Relaxed structures from a DFT study of a vacancy of Te in free-standing monolayer 2H-MoTe2

They can include metastable forms and reference structures, such as a clean host or a free molecule. Learned potentials proposed many of the starting structures, and made any amorphous part.

A slab (Mo36Te71, charge +2), relaxed in r2SCAN+rVV10:
107
Lattice="21.2375 0 0 -10.6187 18.3922 0 0 0 20" pbc="T T F"
Te 7.23 1.959 8.107
Te 17.7 2 8.112
Te 3.542 8.348 8.107
Te 8.812 17.393 8.112
Te 3.704 1.907 8.165
Te 10.662 2.041 8.208
Te 14.177 2.049 8.208
Te 8.821 5.097 8.207
Te 12.382 5.113 8.194
Te 15.926 5.086 8.199
Te 1.734 5.32 8.165
Te -3.546 8.143 8.207
Te 7.055 8.156 8.207
Te 10.604 8.166 8.208
Te 14.152 8.163 8.21
Te -0.017 8.267 8.156
Te -5.333 11.225 8.194
Te -1.796 11.244 8.209
Te 8.85 11.231 8.194
Te 12.376 11.24 8.21
Te 1.758 11.291 8.209
Te 5.329 11.279 8.209
Te -7.109 14.315 8.207
Te -3.548 14.28 8.208
Te 0.006 14.308 8.191
Te 3.545 14.321 8.196
Te 7.093 14.318 8.208
Te 10.598 14.314 8.199
Te -5.238 17.309 8.156
Te -1.731 17.334 8.209
Te 1.786 17.366 8.196
Te 5.311 17.371 8.212
Te -1.73 4.978 8.305
Te 5.18 5.034 8.303
Te -8.942 17.47 8.304
Mo 14.162 0.004 10
Mo 17.734 0.021 10
Mo 20.896 0.088 10
Te 0.689 2.442 10
Mo 19.374 2.723 10
Mo 5.572 2.806 10
Mo 8.863 3.04 10
Mo 15.985 3.034 10
Mo 12.414 3.083 10
Mo 3.134 3.854 10
Mo 7.045 6.111 10
Mo 10.602 6.112 10
Mo 14.152 6.106 10
Mo 17.663 6.093 10
Mo -0.016 6.305 10
Mo 3.446 6.488 10
Mo -1.771 9.189 10
Mo 1.769 9.235 10
Mo 5.295 9.22 10
Mo 8.825 9.191 10
Mo 12.375 9.188 10
Mo 15.927 9.19 10
Mo -3.576 12.241 10
Mo -0.021 12.286 10
Mo 3.546 12.292 10
Mo 7.108 12.274 10
Mo 10.595 12.268 10
Mo 14.153 12.263 10
Mo -5.316 15.328 10
Mo -1.759 15.296 10
Mo 1.774 15.329 10
Mo 5.316 15.328 10
Mo 12.339 15.315 10
Mo 8.851 15.391 10
Mo -6.938 18.291 10
Mo -3.506 18.373 10
Mo 0.03 18.382 10
Te -1.73 4.977 11.695
Te 5.18 5.034 11.697
Te -8.942 17.469 11.696
Te 3.705 1.907 11.834
Te 10.662 2.041 11.791
Te 14.177 2.049 11.792
Te 8.821 5.097 11.792
Te 12.382 5.113 11.806
Te 15.926 5.086 11.801
Te 1.734 5.32 11.835
Te -3.546 8.142 11.793
Te 7.055 8.156 11.793
Te 10.604 8.166 11.792
Te 14.152 8.163 11.79
Te -0.017 8.267 11.845
Te -5.333 11.225 11.807
Te -1.796 11.244 11.792
Te 8.85 11.231 11.806
Te 12.376 11.239 11.79
Te 1.758 11.292 11.792
Te 5.329 11.279 11.792
Te -7.109 14.315 11.793
Te -3.548 14.28 11.792
Te 0.006 14.308 11.809
Te 3.545 14.321 11.804
Te 7.093 14.318 11.792
Te 10.598 14.314 11.802
Te -5.238 17.309 11.844
Te -1.731 17.334 11.791
Te 1.786 17.367 11.804
Te 5.311 17.371 11.789
Te 7.23 1.959 11.893
Te 17.7 2 11.888
Te 3.542 8.348 11.893
Te 8.812 17.394 11.888

A slab (Mo36Te71, charge +2), relaxed in r2SCAN+rVV10:
107
Lattice="21.2375 0 0 -10.6187 18.3922 0 0 0 20" pbc="T T F"
Te 12.395 5.104 8.049
Te 10.617 8.177 8.042
Te 14.166 8.165 8.047
Te 8.844 11.254 8.049
Te 12.38 11.257 8.047
Te 7.024 2.048 8.076
Te 10.617 2.046 8.062
Te 14.2 2.041 8.071
Te 5.274 5.092 8.078
Te 8.832 5.1 8.05
Te 15.964 5.093 8.067
Te -3.521 8.135 8.074
Te 0.002 8.103 8.114
Te 3.513 8.131 8.076
Te 7.059 8.171 8.05
Te -5.311 11.243 8.067
Te -1.771 11.216 8.072
Te 1.76 11.222 8.074
Te 5.307 11.244 8.062
Te -7.108 14.347 8.074
Te -3.564 14.321 8.072
Te -0.004 14.307 8.076
Te 3.552 14.315 8.074
Te 7.094 14.35 8.072
Te 10.618 14.351 8.067
Te -5.375 17.412 8.114
Te -1.795 17.376 8.074
Te 1.78 17.383 8.074
Te 5.366 17.408 8.103
Te 3.38 2.054 8.16
Te 17.846 2.055 8.155
Te -1.697 4.971 8.152
Te 1.696 4.971 8.161
Te -8.938 17.508 8.152
Te 8.927 17.5 8.155
Mo 10.611 6.131 9.84
Mo 14.171 6.119 9.85
Mo 8.842 9.196 9.84
Mo 12.393 9.203 9.84
Mo 10.61 12.285 9.85
Mo 3.48 0.03 9.948
Mo 7.062 0.015 9.88
Mo 10.609 0.005 9.861
Mo 14.177 0.004 9.878
Mo 17.738 0.028 9.942
Mo 5.267 3.07 9.896
Mo 8.831 3.059 9.855
Mo 12.406 3.068 9.853
Mo 15.949 3.075 9.886
Mo -3.524 6.103 9.89
Mo -0.006 6.071 9.948
Mo 3.52 6.099 9.896
Mo 7.071 6.13 9.854
Mo -1.772 9.171 9.879
Mo 1.772 9.181 9.88
Mo 5.292 9.19 9.855
Mo 15.926 9.18 9.854
Mo -3.535 12.268 9.861
Mo -0.011 12.255 9.868
Mo 3.536 12.258 9.861
Mo 7.087 12.282 9.853
Mo 14.141 12.274 9.854
Mo -5.336 15.342 9.879
Mo -1.785 15.327 9.868
Mo 1.778 15.336 9.867
Mo 5.318 15.349 9.878
Mo 8.863 15.348 9.886
Mo -8.869 15.36 9.891
Mo -0.006 0.2 10.009
Mo -1.602 2.969 10.009
Mo 1.619 2.981 10.032
Te 10.618 2.054 11.648
Te 8.846 5.11 11.645
Te 12.384 5.114 11.642
Te 7.075 8.178 11.645
Te 10.617 8.178 11.633
Te 14.151 8.169 11.644
Te -5.319 11.238 11.643
Te 5.315 11.241 11.648
Te 8.848 11.24 11.643
Te 12.377 11.242 11.644
Te 3.514 2.074 11.743
Te 7.068 2.056 11.674
Te 14.162 2.05 11.669
Te 17.722 2.079 11.722
Te -1.786 5.065 11.729
Te 1.781 5.077 11.743
Te 5.313 5.115 11.677
Te 15.926 5.113 11.676
Te -3.551 8.165 11.671
Te 0.001 8.169 11.691
Te 3.542 8.165 11.674
Te -1.778 11.233 11.666
Te 1.767 11.239 11.665
Te -7.097 14.305 11.671
Te -3.553 14.306 11.666
Te -0.002 14.308 11.659
Te 3.541 14.304 11.663
Te 7.083 14.312 11.669
Te 10.617 14.308 11.676
Te -8.9 17.384 11.729
Te -5.318 17.379 11.691
Te -1.776 17.374 11.665
Te 1.765 17.38 11.663
Te 5.313 17.378 11.697
Te 8.886 17.381 11.723
Te 0 2.048 11.958

A slab (Mo36Te71, charge +2, net moment 2 μB), relaxed in r2SCAN+rVV10:
107
Lattice="21.2375 0 0 -10.6187 18.3922 0 0 0 20" pbc="T T F"
Te 7.228 1.961 8.112
Te 17.681 1.97 8.103
Te -0.004 8.289 8.138
Te 3.541 8.364 8.122
Te 8.795 17.385 8.109
Te 3.699 1.9 8.164
Te 10.661 2.039 8.212
Te 14.176 2.039 8.201
Te 8.816 5.096 8.2
Te 12.393 5.112 8.204
Te 15.948 5.077 8.199
Te 1.734 5.329 8.174
Te -3.524 8.132 8.208
Te 7.053 8.157 8.209
Te 10.61 8.163 8.217
Te 14.159 8.155 8.195
Te -5.327 11.215 8.212
Te 8.847 11.23 8.193
Te 12.378 11.237 8.205
Te -1.789 11.252 8.208
Te 1.764 11.314 8.197
Te 5.33 11.289 8.206
Te -7.114 14.315 8.205
Te -3.549 14.287 8.199
Te 0.004 14.316 8.196
Te 3.541 14.326 8.195
Te 7.091 14.319 8.207
Te 10.598 14.309 8.201
Te -5.243 17.31 8.171
Te -1.732 17.334 8.2
Te 1.783 17.371 8.194
Te 5.295 17.356 8.199
Te -1.7 4.922 8.335
Te 5.176 5.034 8.304
Te -8.965 17.473 8.304
Mo 14.165 -0.002 10
Mo 20.859 0.095 10
Te 0.679 2.441 10
Mo 19.357 2.637 10
Mo 5.554 2.806 10
Mo 8.866 3.048 10
Mo 15.971 3.024 10
Mo 12.425 3.072 10
Mo 3.12 3.849 10
Mo 7.047 6.106 10
Mo 10.595 6.101 10
Mo 14.177 6.117 10.001
Mo 17.683 6.085 10
Mo -0.018 6.359 10
Mo 3.45 6.483 10
Mo -1.76 9.199 10
Mo 5.303 9.242 10
Mo 8.827 9.193 10
Mo 12.399 9.187 10.001
Mo 15.923 9.151 10.001
Mo 1.77 9.285 10
Mo -3.561 12.26 10.001
Mo -0.011 12.29 10.001
Mo 3.545 12.302 10.001
Mo 7.107 12.281 10.001
Mo 10.597 12.256 10
Mo 14.142 12.262 10
Mo -5.314 15.311 10
Mo -1.768 15.303 10
Mo 1.774 15.34 10.001
Mo 5.309 15.329 10
Mo 12.336 15.318 10
Mo 8.848 15.38 10
Mo -6.965 18.29 9.999
Mo -3.486 18.372 10
Mo 0.023 18.375 10
Mo 7.078 18.382 10
Te -1.7 4.922 11.665
Te 5.176 5.034 11.696
Te -8.965 17.474 11.695
Te 3.698 1.9 11.835
Te 10.661 2.039 11.789
Te 14.176 2.039 11.8
Te 8.816 5.096 11.801
Te 12.393 5.112 11.797
Te 15.948 5.077 11.802
Te 1.734 5.329 11.825
Te -3.523 8.132 11.793
Te 7.053 8.156 11.791
Te 10.61 8.163 11.784
Te 14.159 8.155 11.806
Te -5.327 11.216 11.789
Te 8.847 11.23 11.808
Te 12.378 11.237 11.796
Te -1.789 11.252 11.793
Te 1.764 11.314 11.804
Te 5.33 11.289 11.795
Te -7.114 14.315 11.795
Te -3.549 14.287 11.802
Te 0.004 14.316 11.805
Te 3.541 14.326 11.806
Te 7.091 14.319 11.794
Te 10.598 14.309 11.8
Te -5.244 17.31 11.829
Te -1.732 17.334 11.801
Te 1.783 17.371 11.807
Te 5.295 17.356 11.802
Te 7.227 1.961 11.888
Te 17.681 1.97 11.897
Te -0.004 8.289 11.863
Te 3.541 8.364 11.879
Te 8.796 17.386 11.891

A slab (Mo36Te71, charge +2, net moment 4 μB), relaxed in r2SCAN+rVV10:
107
Lattice="21.2375 0 0 -10.6187 18.3922 0 0 0 20" pbc="T T F"
Te 7.226 1.946 8.124
Te 17.669 1.97 8.104
Te -0.014 8.295 8.123
Te 3.527 8.351 8.125
Te -5.211 17.298 8.126
Te 8.77 17.381 8.104
Te 3.684 1.884 8.177
Te 10.664 2.036 8.211
Te 14.172 2.043 8.201
Te 8.808 5.09 8.204
Te 12.384 5.112 8.198
Te 15.946 5.093 8.212
Te 1.703 5.314 8.174
Te -3.528 8.142 8.202
Te 7.042 8.148 8.202
Te 10.603 8.165 8.223
Te 14.153 8.161 8.192
Te -5.334 11.226 8.223
Te 8.849 11.234 8.198
Te 12.374 11.241 8.192
Te -1.785 11.251 8.2
Te 1.762 11.31 8.193
Te 5.325 11.282 8.211
Te -7.101 14.33 8.201
Te -3.537 14.285 8.2
Te 0.011 14.312 8.199
Te 3.545 14.323 8.191
Te 7.084 14.317 8.199
Te 10.612 14.328 8.211
Te -1.713 17.329 8.193
Te 1.787 17.367 8.191
Te 5.282 17.355 8.193
Te -1.701 4.912 8.333
Te 5.158 5.023 8.307
Te -8.984 17.523 8.335
Mo 20.808 0.11 10
Te 0.673 2.429 10
Mo 19.351 2.638 10
Mo 5.539 2.793 10
Mo 8.87 3.038 10
Mo 15.962 3.027 10
Mo 12.423 3.077 10
Mo 3.099 3.835 10
Mo 7.034 6.106 10
Mo 10.595 6.099 10
Mo 14.154 6.125 10
Mo 17.705 6.104 10
Mo -0.042 6.394 10
Mo 3.413 6.467 10
Mo -1.763 9.204 10
Mo 5.296 9.227 9.999
Mo 8.808 9.19 10
Mo 12.401 9.204 10
Mo 15.919 9.15 10
Mo 1.756 9.286 10
Mo -3.542 12.259 10
Mo -0.009 12.28 10
Mo 3.535 12.301 10
Mo 7.105 12.287 10
Mo 10.613 12.26 10
Mo 14.113 12.276 10
Mo -5.3 15.324 10
Mo -1.759 15.31 10
Mo 1.786 15.337 10
Mo 5.308 15.33 10
Mo 12.368 15.339 10
Mo 8.831 15.374 10
Mo -6.875 18.224 10
Mo -3.467 18.338 10
Mo 0.033 18.369 10
Mo 3.541 18.389 10
Mo 7.053 18.376 10
Te -1.7 4.912 11.667
Te 5.158 5.023 11.692
Te -8.984 17.523 11.666
Te 3.684 1.885 11.823
Te 10.664 2.036 11.789
Te 14.172 2.043 11.799
Te 8.808 5.09 11.796
Te 12.384 5.112 11.803
Te 15.947 5.093 11.788
Te 1.703 5.314 11.825
Te -3.527 8.142 11.798
Te 7.041 8.148 11.797
Te 10.603 8.165 11.777
Te 14.153 8.161 11.808
Te -5.334 11.226 11.777
Te 8.849 11.234 11.801
Te 12.374 11.241 11.808
Te -1.784 11.251 11.8
Te 1.762 11.31 11.807
Te 5.325 11.282 11.788
Te -7.101 14.33 11.8
Te -3.537 14.286 11.8
Te 0.012 14.312 11.801
Te 3.545 14.323 11.808
Te 7.084 14.317 11.8
Te 10.612 14.328 11.79
Te -1.713 17.329 11.807
Te 1.787 17.367 11.809
Te 5.282 17.355 11.807
Te 7.226 1.946 11.875
Te 17.67 1.97 11.896
Te -0.013 8.295 11.877
Te 3.527 8.351 11.875
Te -5.211 17.298 11.875
Te 8.77 17.381 11.896

A slab (Mo36Te71), relaxed in r2SCAN+rVV10:
107
Lattice="21.2375 0 0 -10.6187 18.3922 0 0 0 20" pbc="T T F"
Te 0 2.044 8.05
Te 3.514 2.077 8.26
Te 7.074 2.054 8.327
Te 10.619 2.051 8.347
Te 14.165 2.054 8.327
Te 17.725 2.077 8.26
Te -1.784 5.071 8.26
Te 1.785 5.071 8.26
Te 5.315 5.112 8.321
Te 15.924 5.112 8.321
Te -3.544 8.165 8.327
Te 0 8.167 8.303
Te 3.545 8.165 8.328
Te -5.315 11.237 8.347
Te -1.773 11.236 8.333
Te 1.774 11.236 8.333
Te 5.316 11.237 8.347
Te -7.09 14.306 8.327
Te -3.545 14.305 8.333
Te 0 14.306 8.334
Te 3.546 14.305 8.333
Te 7.091 14.306 8.328
Te 10.619 14.3 8.321
Te -8.89 17.378 8.26
Te -5.315 17.375 8.303
Te -1.771 17.376 8.333
Te 1.772 17.376 8.333
Te 5.316 17.375 8.304
Te 8.89 17.378 8.26
Te 8.851 5.113 8.353
Te 12.388 5.113 8.354
Te 7.083 8.175 8.354
Te 10.619 8.175 8.36
Te 14.155 8.175 8.353
Te 8.851 11.238 8.354
Te 12.387 11.238 8.354
Mo 3.487 0.031 10.044
Mo 17.752 0.031 10.045
Mo 0 0.176 9.975
Mo -1.617 2.979 9.975
Mo 1.618 2.979 9.975
Mo 0 6.07 10.044
Mo 7.059 0.009 10.113
Mo 10.619 0.003 10.131
Mo 14.179 0.009 10.114
Mo 5.272 3.069 10.1
Mo 8.837 3.065 10.139
Mo 12.402 3.065 10.139
Mo 15.967 3.069 10.1
Mo 3.523 6.097 10.1
Mo 7.069 6.125 10.141
Mo 14.17 6.125 10.141
Mo 17.715 6.097 10.1
Mo -5.302 9.187 10.139
Mo -1.766 9.175 10.114
Mo 1.767 9.175 10.114
Mo 5.302 9.187 10.139
Mo -7.084 12.274 10.139
Mo -3.541 12.261 10.131
Mo 0 12.256 10.125
Mo 3.542 12.261 10.131
Mo 7.085 12.274 10.139
Mo 10.619 12.275 10.141
Mo -5.326 15.341 10.114
Mo -1.775 15.331 10.125
Mo 1.776 15.331 10.125
Mo 5.327 15.341 10.114
Mo 8.871 15.359 10.1
Mo 12.368 15.359 10.1
Mo 10.619 6.131 10.153
Mo 8.849 9.197 10.153
Mo 12.389 9.197 10.153
Te 3.387 2.051 11.835
Te 17.852 2.051 11.835
Te -1.698 4.974 11.835
Te 1.699 4.974 11.835
Te -8.931 17.501 11.835
Te 8.932 17.5 11.835
Te 7.031 2.045 11.911
Te 10.619 2.043 11.928
Te 14.207 2.045 11.911
Te 5.276 5.09 11.915
Te 8.838 5.102 11.939
Te 12.401 5.103 11.939
Te 15.963 5.09 11.915
Te -3.515 8.133 11.911
Te 0 8.101 11.878
Te 3.516 8.132 11.911
Te 7.068 8.169 11.939
Te 10.619 8.175 11.95
Te 14.171 8.169 11.939
Te -5.308 11.241 11.928
Te -1.767 11.22 11.914
Te 1.768 11.22 11.913
Te 5.308 11.241 11.928
Te 8.849 11.254 11.939
Te 12.389 11.254 11.939
Te -7.104 14.348 11.911
Te -3.555 14.318 11.913
Te 0 14.306 11.916
Te 3.556 14.318 11.914
Te 7.104 14.347 11.911
Te 10.619 14.345 11.915
Te -5.373 17.408 11.877
Te -1.788 17.379 11.913
Te 1.789 17.379 11.914
Te 5.374 17.408 11.878

A slab (Mo36Te71, net moment 2 μB), relaxed in r2SCAN+rVV10:
107
Lattice="21.2375 0 0 -10.6187 18.3922 0 0 0 20" pbc="T T F"
Te -1.792 5.149 8.134
Te -8.827 17.33 8.135
Te -0.015 2.036 8.203
Te 14.147 2.047 8.246
Te 3.535 2.071 8.195
Te 17.673 2.05 8.168
Te 1.792 5.098 8.193
Te -3.55 8.188 8.242
Te -7.073 14.291 8.244
Te 7.076 14.297 8.247
Te 8.843 17.347 8.17
Te 10.613 2.048 8.278
Te 7.075 2.052 8.254
Te 5.305 5.109 8.273
Te 8.845 5.112 8.273
Te 12.384 5.111 8.268
Te 15.927 5.114 8.262
Te 0.001 8.173 8.256
Te 3.544 8.172 8.254
Te 7.079 8.173 8.273
Te 10.615 8.174 8.282
Te 14.153 8.177 8.261
Te -5.311 11.24 8.271
Te -1.771 11.244 8.253
Te 1.771 11.241 8.259
Te 5.309 11.237 8.279
Te 8.848 11.237 8.268
Te 12.388 11.235 8.262
Te -3.539 14.305 8.254
Te 0 14.308 8.271
Te 3.539 14.306 8.259
Te 10.622 14.302 8.263
Te -5.313 17.376 8.257
Te -1.771 17.375 8.259
Te 1.767 17.373 8.259
Te 5.313 17.374 8.255
Mo -1.79 3.145 9.899
Mo 1.737 3.054 9.948
Mo -10.558 18.337 9.901
Mo 3.472 0.031 9.99
Mo 7.076 0.015 10.048
Mo 14.157 0.012 10.046
Mo 17.744 0.028 10
Mo 5.283 3.047 10.047
Mo 15.943 3.044 10.024
Mo -3.495 6.135 10.023
Mo -0.006 6.061 9.99
Mo 3.51 6.123 10.047
Mo -1.785 9.195 10.041
Mo 1.78 9.191 10.047
Mo -5.32 15.318 10.042
Mo 5.318 15.322 10.046
Mo -8.824 15.364 10.025
Mo 8.838 15.351 10.026
Mo 8.83 3.07 10.065
Mo 12.399 3.069 10.061
Mo 7.077 6.131 10.068
Mo 10.616 6.124 10.07
Mo 14.155 6.139 10.055
Mo 5.304 9.182 10.065
Mo 8.841 9.2 10.07
Mo 12.395 9.2 10.066
Mo 15.927 9.186 10.057
Mo -3.534 12.267 10.056
Mo -0.002 12.252 10.055
Mo 3.531 12.266 10.061
Mo 7.087 12.271 10.062
Mo 10.623 12.254 10.057
Mo 14.149 12.266 10.058
Mo -1.782 15.334 10.056
Mo 1.777 15.334 10.058
Mo -0.003 18.386 10.06
Te 3.438 2.044 11.798
Te 10.618 2.044 11.848
Te 14.186 2.047 11.845
Te 17.798 2.069 11.776
Te -1.731 5.046 11.814
Te 1.719 5.03 11.8
Te 5.284 5.097 11.839
Te 15.959 5.099 11.809
Te -0.004 8.121 11.798
Te -3.53 8.156 11.84
Te -5.309 11.24 11.844
Te -1.77 11.229 11.848
Te 5.308 11.243 11.849
Te -7.091 14.323 11.842
Te -3.551 14.313 11.849
Te -0.002 14.306 11.842
Te 7.095 14.33 11.846
Te 10.625 14.337 11.811
Te -8.886 17.435 11.816
Te -5.361 17.398 11.799
Te 5.353 17.397 11.808
Te 8.921 17.447 11.776
Te 7.052 2.042 11.854
Te 8.842 5.106 11.866
Te 12.398 5.108 11.86
Te 3.524 8.157 11.853
Te 7.072 8.173 11.866
Te 10.619 8.175 11.858
Te 14.164 8.171 11.86
Te 1.765 11.23 11.851
Te 12.389 11.246 11.861
Te 8.851 11.25 11.861
Te 3.549 14.315 11.852
Te -1.784 17.375 11.851
Te 1.781 17.377 11.851

A slab (Mo36Te71, net moment 4 μB), relaxed in r2SCAN+rVV10:
107
Lattice="21.2375 0 0 -10.6187 18.3922 0 0 0 20" pbc="T T F"
Te -1.785 5.181 8.126
Te -8.796 17.322 8.126
Te 3.595 2.028 8.159
Te 17.647 2.026 8.168
Te 1.784 5.166 8.159
Te 8.807 17.336 8.168
Te 5.285 17.357 8.243
Te 0.008 2.047 8.313
Te 7.103 2.043 8.25
Te 10.618 2.045 8.28
Te 14.142 2.047 8.26
Te 5.305 5.107 8.281
Te 8.852 5.112 8.278
Te 12.386 5.112 8.28
Te 15.927 5.117 8.261
Te -3.548 8.19 8.267
Te 0.003 8.192 8.267
Te 3.55 8.195 8.251
Te 7.082 8.176 8.276
Te 10.616 8.174 8.289
Te 14.153 8.179 8.278
Te -5.308 11.242 8.285
Te 5.309 11.238 8.281
Te 8.849 11.236 8.28
Te 12.389 11.234 8.279
Te -1.769 11.251 8.267
Te 1.772 11.251 8.269
Te -7.071 14.291 8.268
Te -3.53 14.301 8.266
Te 0 14.306 8.28
Te 3.535 14.302 8.269
Te 7.072 14.289 8.26
Te 10.623 14.301 8.262
Te -5.294 17.365 8.268
Te -1.759 17.368 8.269
Te 1.765 17.369 8.269
Mo 1.885 3.134 9.908
Mo 19.366 3.183 9.896
Mo 10.668 18.245 9.898
Mo 3.493 0.008 10.008
Mo 5.304 3.016 10.033
Mo 15.947 3.054 10.031
Mo -3.499 6.114 10.033
Mo -0.017 6.089 10.008
Mo 3.494 6.15 10.033
Mo 8.844 15.349 10.032
Mo -8.843 15.372 10.034
Mo 7.072 18.39 10.01
Mo 7.097 0.015 10.055
Mo 14.162 0.001 10.055
Mo 8.844 3.068 10.071
Mo 12.39 3.066 10.071
Mo 7.084 6.135 10.067
Mo 10.619 6.128 10.08
Mo 14.164 6.134 10.067
Mo -1.776 9.209 10.057
Mo 1.79 9.205 10.055
Mo 5.309 9.19 10.071
Mo 8.845 9.198 10.08
Mo 12.388 9.195 10.081
Mo 15.924 9.193 10.074
Mo -3.53 12.268 10.073
Mo 0 12.258 10.07
Mo 3.538 12.267 10.071
Mo 7.079 12.263 10.071
Mo 10.623 12.265 10.068
Mo 14.152 12.261 10.074
Mo -5.301 15.314 10.057
Mo -1.774 15.33 10.07
Mo 1.774 15.33 10.069
Mo 5.312 15.33 10.055
Mo 0.004 18.39 10.07
Te 3.469 2.044 11.809
Te 14.184 2.048 11.846
Te 17.779 2.047 11.792
Te 1.733 5.049 11.811
Te -1.731 5.054 11.834
Te 5.273 5.088 11.81
Te 15.961 5.096 11.829
Te 0.005 8.142 11.813
Te -3.527 8.152 11.845
Te -7.093 14.328 11.846
Te 7.093 14.325 11.848
Te 10.623 14.341 11.828
Te -8.878 17.432 11.836
Te -5.336 17.392 11.812
Te 5.326 17.38 11.837
Te 8.891 17.439 11.793
Te 7.062 2.044 11.859
Te 10.618 2.044 11.864
Te 8.84 5.107 11.871
Te 12.398 5.107 11.869
Te 3.531 8.16 11.858
Te 7.072 8.168 11.872
Te 10.616 8.173 11.874
Te 14.162 8.17 11.873
Te -5.307 11.242 11.865
Te -1.767 11.235 11.868
Te 1.771 11.235 11.864
Te 5.308 11.239 11.864
Te 8.851 11.248 11.869
Te 12.386 11.245 11.873
Te -3.543 14.311 11.869
Te 0.001 14.307 11.861
Te 3.548 14.312 11.862
Te -1.774 17.376 11.863
Te 1.779 17.376 11.862

A slab (Mo36Te71, charge +1, net moment 1 μB), relaxed in r2SCAN+rVV10:
107
Lattice="21.2375 0 0 -10.6187 18.3922 0 0 0 20" pbc="T T F"
Te 3.528 2.032 8.097
Te 7.096 2.039 8.111
Te 14.153 2.041 8.127
Te 17.72 2.054 8.132
Te -1.768 5.099 8.117
Te 1.754 5.107 8.099
Te 8.854 5.114 8.112
Te 12.398 5.113 8.121
Te -3.54 8.19 8.128
Te 3.543 8.192 8.113
Te 7.084 8.178 8.113
Te 14.164 8.174 8.124
Te -1.765 11.241 8.132
Te 1.768 11.241 8.128
Te 8.855 11.247 8.122
Te 12.389 11.246 8.125
Te -7.067 14.298 8.128
Te -3.537 14.31 8.131
Te 3.544 14.313 8.133
Te 7.073 14.302 8.128
Te -8.857 17.377 8.116
Te -1.77 17.369 8.126
Te 1.779 17.371 8.132
Te 8.867 17.385 8.132
Te 10.624 2.043 8.171
Te 5.29 5.099 8.206
Te -0.004 8.129 8.24
Te 10.625 8.179 8.159
Te -5.305 11.243 8.179
Te 5.31 11.245 8.173
Te 0.003 14.307 8.177
Te -5.352 17.391 8.238
Te 15.965 5.091 8.253
Te 10.621 14.346 8.252
Te 5.361 17.401 8.259
Mo 7.129 0.041 9.941
Mo 5.311 2.966 9.933
Mo 8.817 3.091 9.928
Mo 12.42 3.089 9.938
Mo 10.621 6.101 9.926
Mo 3.455 6.183 9.935
Mo 7.12 6.155 9.925
Mo 14.117 6.16 9.944
Mo 1.83 9.219 9.943
Mo 5.314 9.157 9.93
Mo 8.824 9.214 9.927
Mo 12.421 9.216 9.932
Mo 15.928 9.163 9.943
Mo 0.002 12.228 9.943
Mo 10.622 12.213 9.945
Mo -3.501 12.285 9.944
Mo 3.506 12.281 9.94
Mo 7.114 12.277 9.94
Mo 14.129 12.279 9.942
Mo -1.799 15.347 9.942
Mo 1.801 15.346 9.944
Mo 0 18.355 9.938
Mo 14.104 0.044 9.957
Mo 3.406 0.078 9.979
Mo 17.838 0.082 10.003
Mo 15.916 2.947 9.975
Mo 2.038 3.221 9.982
Mo 0 5.977 9.98
Mo -3.432 6.207 9.971
Mo -1.828 9.227 9.953
Mo -5.313 15.263 9.952
Mo 5.319 15.26 9.958
Mo -8.731 15.383 9.97
Mo 8.741 15.376 9.975
Mo 19.115 3.292 10.07
Mo 10.638 17.978 10.068
Te -0.04 2.022 10.935
Te 10.613 2.049 11.697
Te 5.302 5.105 11.658
Te 8.852 5.117 11.738
Te 12.382 5.117 11.748
Te 15.938 5.111 11.677
Te 0.007 8.159 11.677
Te 7.087 8.174 11.739
Te 10.62 8.175 11.695
Te -5.306 11.243 11.706
Te 5.31 11.233 11.699
Te 8.852 11.231 11.749
Te 0.001 14.307 11.709
Te 10.625 14.313 11.677
Te -5.32 17.386 11.675
Te 5.322 17.379 11.685
Te 14.111 2.043 11.784
Te 3.594 2.056 11.836
Te 7.105 2.05 11.757
Te 1.808 5.15 11.837
Te -3.553 8.221 11.783
Te 3.557 8.194 11.759
Te 14.153 8.18 11.753
Te 1.771 11.243 11.755
Te 12.39 11.233 11.753
Te -1.764 11.251 11.761
Te -7.046 14.271 11.782
Te -3.528 14.307 11.76
Te 3.531 14.3 11.761
Te 7.054 14.266 11.785
Te -1.767 17.372 11.753
Te 1.76 17.367 11.76
Te 17.602 2.034 11.9
Te -1.791 5.208 11.903
Te -8.776 17.304 11.901
Te 8.793 17.293 11.898
